Relaxed structures from a DFT study of F on O's site in a stack of monoclinic HfO2(001) between Ti3AlC(001) electrodes

They can include metastable forms and reference structures, such as a clean host or a free molecule. Learned potentials proposed many of the starting structures, and made any amorphous part.

A periodic cell (Al24C16FHf60O119Ti56, net moment 0.6 μB), relaxed in r2SCAN:
276
Lattice="11.465 0 0 0.1213 11.555 0 -0.1703 -0.0264 27.0617" pbc="T T T"
Al 5.287 0.032 0.015
Ti 5.644 3.123 0.003
Ti 2.621 6.078 0.037
Al 8.397 8.84 0.021
Al 11.024 0.037 0.053
Al 8.307 3.088 0.229
Al 5.472 5.794 0.21
Al 2.575 8.814 0.177
Ti 1.096 1.587 1.826
Ti 6.898 10.224 1.843
Ti 3.929 1.582 1.858
Ti 1.137 4.43 1.883
Ti 9.747 7.323 1.935
C 2.485 0.126 1.962
C 8.23 0.112 2.039
Ti 6.775 1.526 2.021
C 11.132 3.002 2.046
Ti 3.951 4.411 2.027
Ti 6.932 7.372 1.986
C 5.456 8.77 1.992
C 11.195 8.779 2.017
Ti 4.064 10.245 2.015
Ti 9.74 10.2 1.974
Ti 9.693 1.546 2.055
C 5.4 3.003 2.093
Ti 9.759 4.487 2.132
C 2.565 5.886 2.104
C 8.306 5.892 2.066
Ti 1.103 7.288 2.056
Ti 4.035 7.308 2.128
Ti 1.154 10.241 2.072
Ti 6.855 4.457 2.224
Ti 8.15 0.026 4.118
Al 5.364 0.109 4.12
Al 11.094 0.132 4.091
Ti 2.553 0.227 4.069
Al 2.534 2.996 4.129
Ti 11.25 3.043 4.141
Ti 11.105 8.709 4.11
Al 2.603 8.772 4.11
Al 8.324 8.778 4.128
Ti 5.562 8.855 4.105
Ti 5.309 2.91 4.178
Al 8.276 2.981 4.163
Ti 2.492 5.778 4.177
Al 5.436 5.894 4.176
Al 11.168 5.887 4.171
Ti 8.362 5.988 4.207
Ti 1.162 10.233 6.044
Ti 9.691 1.537 6.143
C 2.503 0.115 6.164
C 8.239 0.1 6.21
C 11.127 2.999 6.241
Ti 6.871 4.432 6.202
Ti 4.021 7.335 6.156
C 5.469 8.781 6.187
C 11.19 8.775 6.208
Ti 9.736 10.179 6.202
Ti 4.094 10.274 6.203
Ti 6.762 1.478 6.297
Ti 1.123 1.596 6.275
C 5.419 2.986 6.277
Ti 3.953 4.409 6.28
Ti 9.762 4.49 6.264
C 2.569 5.895 6.284
Ti 1.099 7.292 6.271
Ti 6.935 7.378 6.305
Ti 3.947 1.55 6.386
Ti 1.129 4.433 6.44
C 8.295 5.897 6.376
Ti 9.727 7.361 6.413
Ti 6.923 10.204 6.412
Al 2.609 8.877 8.023
Al 11.059 0.047 8.091
Al 8.311 2.943 8.082
Al 5.429 5.866 8.111
Ti 8.286 0.214 8.337
Al 2.609 3.063 8.286
Al 11.12 5.872 8.26
Ti 5.405 8.6 8.272
Ti 11.383 8.963 8.324
Ti 2.399 11.539 8.268
Al 5.312 0.067 8.355
Ti 11.122 2.762 8.375
Ti 5.368 3.202 8.358
Ti 2.68 6.152 8.428
Ti 8.322 5.555 8.541
Al 8.474 8.92 8.512
O 3.575 3.199 9.915
O 10.267 5.872 9.938
O 2.452 0.703 10.019
O 5.76 8.256 10.146
O 7.999 0.837 10.203
O 11.338 8.627 10.238
O 0.237 2.403 10.345
O 5.253 11.475 10.297
O 7.542 4.753 10.509
O 2.575 6.724 10.452
Hf 10.885 4.145 10.946
Hf 6.404 6.386 10.878
Hf 1.828 8.525 10.868
Hf 4.026 1.537 11.014
Hf 7.758 2.747 11.114
Hf 8.867 10.78 11.06
Hf 0.807 0.659 11.212
Hf 3.172 4.923 11.193
Hf 10.075 7.452 11.268
Hf 5.424 9.767 11.37
O 5.797 2.486 11.533
O 10.372 0.1 11.723
O 1.186 4.701 11.685
O 8.086 7.156 11.705
O 3.484 9.406 11.688
O 5.059 5.359 12.092
O 9.595 3.084 12.15
O 7.323 10.036 12.242
O 2.71 0.764 12.435
O 0.514 7.615 12.392
O 3.503 3.166 12.545
O 1.228 10.167 12.477
O 10.352 5.588 12.57
O 8.07 0.946 12.679
O 5.811 7.848 12.651
O 9.676 8.789 12.88
O 0.452 1.66 13.044
O 7.364 3.848 13.079
O 2.832 6.066 13.115
O 5.085 10.845 13.161
Hf 5.394 3.524 13.419
Hf 9.933 1.225 13.503
Hf 0.825 5.829 13.501
Hf 7.689 8.182 13.486
Hf 3.059 10.471 13.513
Hf 9.06 4.559 13.87
Hf 4.494 6.853 13.888
Hf 11.457 9.172 13.867
Hf 6.887 11.506 13.922
Hf 2.201 2.225 13.96
O 5.78 1.724 14.259
O 1.259 4.009 14.319
O 8.213 6.405 14.338
O 3.568 8.629 14.287
O 10.563 10.993 14.336
O 9.969 2.891 14.841
O 5.466 5.17 14.832
O 0.928 7.47 14.933
O 7.78 9.8 14.879
O 3.085 0.522 14.971
O 8.469 0.791 15.209
O 3.881 3.127 15.163
O 10.805 5.445 15.172
O 6.227 7.747 15.198
O 1.648 10.034 15.167
O 8.067 4.288 15.749
O 10.332 8.78 15.662
O 1.123 1.907 15.776
O 3.563 6.564 15.804
O 5.898 11.213 15.811
Hf 4.763 1.422 16.128
Hf 0.2 3.73 16.114
Hf 7.004 6.008 16.059
Hf 2.601 8.357 16.14
Hf 9.478 10.651 16.116
Hf 8.516 2.44 16.525
Hf 11 7.054 16.511
Hf 1.625 0.1 16.582
Hf 3.921 4.712 16.555
Hf 6.321 9.376 16.552
O 6.505 2.176 16.885
O 1.929 4.472 16.908
F 8.896 6.671 16.918
O 4.321 9.093 16.915
O 11.206 11.3 16.955
O 10.4 2.706 17.47
O 5.824 5.011 17.496
O 1.329 7.323 17.523
O 8.223 9.613 17.524
O 3.53 0.381 17.553
O 8.808 0.55 17.779
O 4.225 2.842 17.769
O 11.139 5.201 17.785
O 6.694 7.421 17.78
O 2.051 9.776 17.829
O 10.492 8.074 18.324
O 1.251 1.099 18.408
O 8.143 3.48 18.357
O 3.596 5.683 18.449
O 5.955 10.316 18.428
Hf 10.698 0.824 18.746
Hf 6.135 3.149 18.73
Hf 1.584 5.435 18.78
Hf 8.489 7.842 18.849
Hf 3.941 10.071 18.793
Hf 2.994 1.803 19.191
Hf 9.866 4.173 19.155
Hf 5.339 6.461 19.19
Hf 0.751 8.756 19.202
Hf 7.675 11.1 19.186
O 6.611 1.337 19.522
O 1.987 3.574 19.502
O 4.354 8.229 19.538
O 9.009 6.03 19.607
O 11.342 10.581 19.613
O 10.753 2.495 20.035
O 6.262 4.778 20.145
O 1.652 7.081 20.125
O 3.897 0.128 20.154
O 8.571 9.41 20.167
O 4.677 2.736 20.347
O 9.247 0.402 20.373
O 0.123 5.024 20.438
O 7.011 7.37 20.422
O 2.455 9.637 20.533
O 8.794 3.865 20.948
O 11.121 8.412 20.99
O 6.645 10.811 21.016
O 1.963 1.481 21.075
O 4.362 6.178 21.051
Hf 0.991 3.303 21.348
Hf 5.522 1.013 21.352
Hf 7.915 5.665 21.438
Hf 3.397 7.946 21.441
Hf 10.297 10.3 21.424
Hf 9.235 2.054 21.729
Hf 4.843 4.327 21.799
Hf 0.227 6.643 21.822
Hf 7.085 9.008 21.867
Hf 2.465 11.225 21.936
O 2.785 3.964 22.108
O 7.274 1.646 22.218
O 5.081 8.734 22.217
O 0.511 10.893 22.386
O 11.139 2.258 22.497
O 9.721 5.999 22.461
O 2.102 6.857 22.662
O 4.239 0.037 22.79
O 6.677 4.65 22.808
O 9.061 9.241 22.763
O 9.558 0.241 22.949
O 5.023 2.463 22.895
O 7.425 7.201 22.983
O 0.508 4.736 23.138
O 2.837 9.343 23.292
O 8.854 3.151 23.561
O 11.325 7.784 23.589
O 4.43 5.309 23.667
O 6.767 10.084 23.684
O 1.933 0.721 23.862
Hf 2.466 4.884 23.927
Hf -0.072 0.873 23.998
Hf 6.974 2.539 24.096
Hf 9.326 7.388 24.056
Hf 4.786 9.778 24.141
Hf 3.769 1.59 24.335
Hf 10.253 4.352 24.317
Hf 6.149 6.155 24.432
Hf 8.641 10.679 24.384
Hf 1.607 8.152 24.512
O 5.346 7.965 24.869
O 7.617 0.821 24.962
O 11.104 2.633 25.043
O 2.647 3.211 25.015
O 8.241 5.892 24.965
O 2.259 6.407 25.171
O 5.352 2.373 25.31
O 10.549 11.246 25.317
O 9.02 8.859 25.406
O 4.289 11.457 25.422
Ti 5.196 8.491 26.905
Ti 2.544 11.434 26.929
Ti 7.931 0.371 26.997
Al 2.425 3.039 26.95
Ti 10.884 3.037 26.962
Ti 8.029 5.668 26.963
Al 10.921 5.831 26.971
Ti 11.067 8.723 26.982

A periodic cell (Al24C16FHf60O119Ti56), relaxed in HSE06:
276
Lattice="11.465 0 0 0.1213 11.555 0 -0.1703 -0.0264 27.0617" pbc="T T T"
Al 5.251 0.022 0.039
Ti 5.616 3.119 0.021
Ti 11.262 8.724 -0.002
Al 8.392 8.854 0.045
Al 10.987 0.013 0.054
Ti 2.589 6.071 0.064
Al 8.281 3.101 0.245
Al 5.455 5.791 0.225
Al 2.541 8.806 0.206
Ti 1.064 1.586 1.824
Ti 3.908 1.58 1.863
Ti 1.112 4.427 1.894
Ti 6.87 10.229 1.859
C 2.457 0.137 1.985
C 8.202 0.104 2.045
Ti 6.768 1.542 2.024
Ti 3.92 4.409 2.023
Ti 9.722 7.322 1.96
Ti 6.895 7.375 1.975
C 5.424 8.783 2.014
Ti 4.031 10.248 2.031
Ti 9.719 10.207 1.996
Ti 9.672 1.535 2.062
C 5.374 3.006 2.1
C 11.103 3.002 2.062
Ti 9.729 4.484 2.131
C 2.54 5.885 2.114
C 8.28 5.897 2.072
Ti 1.088 7.293 2.081
Ti 4.016 7.297 2.126
C 11.167 8.777 2.054
Ti 1.135 10.241 2.087
Ti 6.822 4.468 2.224
Ti 8.124 0.035 4.109
Al 5.34 0.117 4.118
Al 11.072 0.134 4.093
Ti 2.53 0.235 4.074
Al 2.51 2.997 4.128
Ti 11.236 3.039 4.145
Ti 11.071 8.714 4.126
Al 2.575 8.769 4.114
Al 8.293 8.779 4.124
Ti 5.538 8.863 4.104
Ti 5.279 2.914 4.174
Al 8.251 2.983 4.156
Ti 2.461 5.767 4.168
Al 5.4 5.9 4.169
Al 11.141 5.888 4.169
Ti 8.34 5.99 4.199
Ti 1.129 10.236 6.044
Ti 9.677 1.527 6.132
Ti 3.988 7.345 6.145
C 2.47 0.126 6.157
C 8.212 0.102 6.179
C 11.094 3.011 6.228
Ti 6.833 4.442 6.181
C 5.433 8.789 6.169
C 11.163 8.77 6.21
Ti 9.704 10.178 6.188
Ti 4.061 10.278 6.184
Ti 6.746 1.487 6.282
Ti 1.09 1.606 6.279
C 5.394 2.985 6.267
Ti 3.924 4.408 6.274
Ti 9.727 4.496 6.252
C 2.545 5.885 6.254
C 8.257 5.906 6.349
Ti 1.084 7.294 6.27
Ti 6.903 7.391 6.273
Ti 3.928 1.55 6.381
Ti 1.097 4.438 6.442
Ti 9.701 7.355 6.404
Ti 6.883 10.217 6.375
Al 8.277 2.944 8.029
Al 2.571 8.887 7.999
Al 11.038 0.031 8.078
Al 5.406 5.885 8.075
Al 11.09 5.873 8.242
Ti 5.375 8.615 8.235
Ti 2.261 -0.006 8.253
Al 5.294 0.062 8.325
Ti 8.271 0.213 8.277
Ti 11.106 2.738 8.345
Al 2.587 3.058 8.264
Ti 5.304 3.246 8.342
Ti 11.341 8.953 8.317
Ti 2.645 6.186 8.378
Ti 8.293 5.546 8.499
Al 8.424 8.928 8.451
O 3.635 3.207 9.88
O 10.293 5.857 9.941
O 2.464 0.746 9.985
O 5.706 8.242 10.113
O 8.03 0.913 10.159
O 11.306 8.589 10.235
O 0.233 2.376 10.326
O 5.263 11.47 10.293
O 2.548 6.708 10.419
O 7.542 4.764 10.48
Hf 6.425 6.413 10.843
Hf 1.822 8.525 10.839
Hf 10.924 4.119 10.925
Hf 4.049 1.537 10.991
Hf 7.765 2.815 11.09
Hf 8.837 10.899 11.066
Hf 0.829 0.638 11.183
Hf 3.203 4.936 11.16
Hf 10.114 7.383 11.307
Hf 5.434 9.754 11.355
O 5.823 2.478 11.535
O 10.392 0.082 11.728
O 1.221 4.682 11.678
O 8.111 7.159 11.691
O 3.494 9.385 11.68
O 9.606 3.086 12.137
O 5.083 5.365 12.067
O 7.344 10.028 12.233
O 2.727 0.753 12.409
O 0.536 7.602 12.391
O 3.53 3.156 12.526
O 1.246 10.149 12.479
O 10.39 5.574 12.565
O 5.84 7.848 12.634
O 8.111 0.884 12.66
O 9.699 8.749 12.888
O 0.474 1.647 13.027
O 7.386 3.848 13.056
O 2.864 6.065 13.089
O 5.103 10.836 13.143
Hf 5.414 3.519 13.405
Hf 9.966 1.218 13.503
Hf 0.87 5.815 13.492
Hf 7.714 8.18 13.48
Hf 3.078 10.46 13.499
Hf 2.221 2.217 13.945
Hf 9.081 4.552 13.871
Hf 4.519 6.853 13.878
Hf 0.009 9.165 13.869
Hf 6.895 11.495 13.926
O 5.811 1.722 14.259
O 1.289 4.001 14.321
O 8.23 6.395 14.33
O 3.595 8.627 14.29
O 10.58 10.985 14.339
O 9.986 2.886 14.835
O 5.482 5.168 14.818
O 0.941 7.464 14.93
O 7.792 9.795 14.88
O 3.097 0.52 14.958
O 8.491 0.787 15.205
O 3.907 3.117 15.155
O 10.833 5.432 15.169
O 6.251 7.738 15.193
O 1.675 10.024 15.165
O 8.076 4.273 15.731
O 10.354 8.779 15.665
O 1.139 1.898 15.758
O 3.574 6.552 15.782
O 5.904 11.201 15.798
Hf 4.781 1.417 16.124
Hf 0.223 3.719 16.113
Hf 7.021 5.998 16.052
Hf 2.622 8.348 16.136
Hf 9.497 10.645 16.119
Hf 8.528 2.432 16.53
Hf 11.016 7.047 16.513
Hf 1.639 0.096 16.581
Hf 3.935 4.708 16.554
Hf 6.335 9.368 16.559
O 6.522 2.16 16.898
O 1.947 4.46 16.916
F 8.913 6.655 16.918
O 4.34 9.075 16.929
O 11.222 11.299 16.959
O 3.54 0.383 17.549
O 10.41 2.708 17.467
O 5.836 5.012 17.49
O 1.34 7.324 17.52
O 8.234 9.614 17.529
O 8.83 0.546 17.784
O 4.249 2.84 17.77
O 11.163 5.195 17.789
O 6.718 7.418 17.782
O 2.073 9.773 17.831
O 10.505 8.07 18.32
O 1.266 1.105 18.397
O 8.158 3.487 18.35
O 3.613 5.695 18.434
O 5.969 10.327 18.42
Hf 6.153 3.15 18.736
Hf 10.718 0.825 18.75
Hf 1.604 5.435 18.782
Hf 3.958 10.072 18.797
Hf 8.505 7.845 18.861
Hf 3.007 1.807 19.196
Hf 9.88 4.174 19.164
Hf 5.353 6.466 19.198
Hf 0.76 8.76 19.207
Hf 7.685 11.107 19.198
O 6.637 1.347 19.547
O 2.01 3.581 19.517
O 9.03 6.034 19.623
O 4.379 8.238 19.559
O 11.35 10.581 19.62
O 10.762 2.496 20.037
O 6.268 4.783 20.147
O 1.655 7.082 20.126
O 3.905 0.133 20.157
O 8.575 9.416 20.178
O 9.262 0.402 20.386
O 4.697 2.734 20.359
O 0.141 5.017 20.445
O 7.03 7.369 20.431
O 2.472 9.632 20.542
O 8.806 3.866 20.951
O 4.364 6.175 21.045
O 11.125 8.41 20.984
O 6.647 10.813 21.016
O 1.968 1.481 21.064
Hf 5.538 1.02 21.372
Hf 1.005 3.3 21.357
Hf 7.932 5.668 21.448
Hf 10.303 10.298 21.434
Hf 3.408 7.943 21.451
Hf 9.231 2.053 21.747
Hf 4.853 4.332 21.815
Hf 0.234 6.637 21.824
Hf 7.083 9.022 21.896
Hf 2.477 11.232 21.941
O 2.796 3.959 22.133
O 5.084 8.728 22.25
O 7.279 1.651 22.254
O 0.518 10.903 22.38
O 11.136 2.277 22.508
O 9.737 6.002 22.495
O 2.105 6.852 22.666
O 4.244 0.046 22.801
O 6.683 4.677 22.806
O 9.067 9.251 22.785
O 5.037 2.473 22.92
O 9.566 0.246 22.971
O 7.446 7.21 22.988
O 0.522 4.743 23.161
O 2.841 9.339 23.318
O 8.857 3.156 23.58
O 11.334 7.801 23.566
O 4.444 5.329 23.671
O 6.771 10.095 23.696
O 1.939 0.746 23.823
Hf 2.48 4.899 23.942
Hf -0.063 0.859 23.989
Hf 9.338 7.429 24.054
Hf 6.98 2.544 24.15
Hf 4.784 9.776 24.175
Hf 3.764 1.599 24.347
Hf 10.271 4.309 24.351
Hf 6.172 6.17 24.444
Hf 8.651 10.691 24.443
Hf 1.589 8.143 24.523
O 5.38 7.982 24.906
O 7.626 0.822 24.997
O 2.649 3.22 25.024
O 8.267 5.934 24.991
O 11.101 2.61 25.065
O 2.295 6.425 25.195
O 5.346 2.35 25.341
O 10.632 11.18 25.299
O 8.954 8.841 25.412
O 4.24 11.461 25.437
Ti 5.192 8.47 26.947
Ti 7.88 0.401 27.044
Al 2.404 3.041 26.969
Ti 10.861 3.039 26.979
Ti 8.005 5.675 26.98
Al 10.911 5.845 26.987
Ti 2.54 11.419 26.965
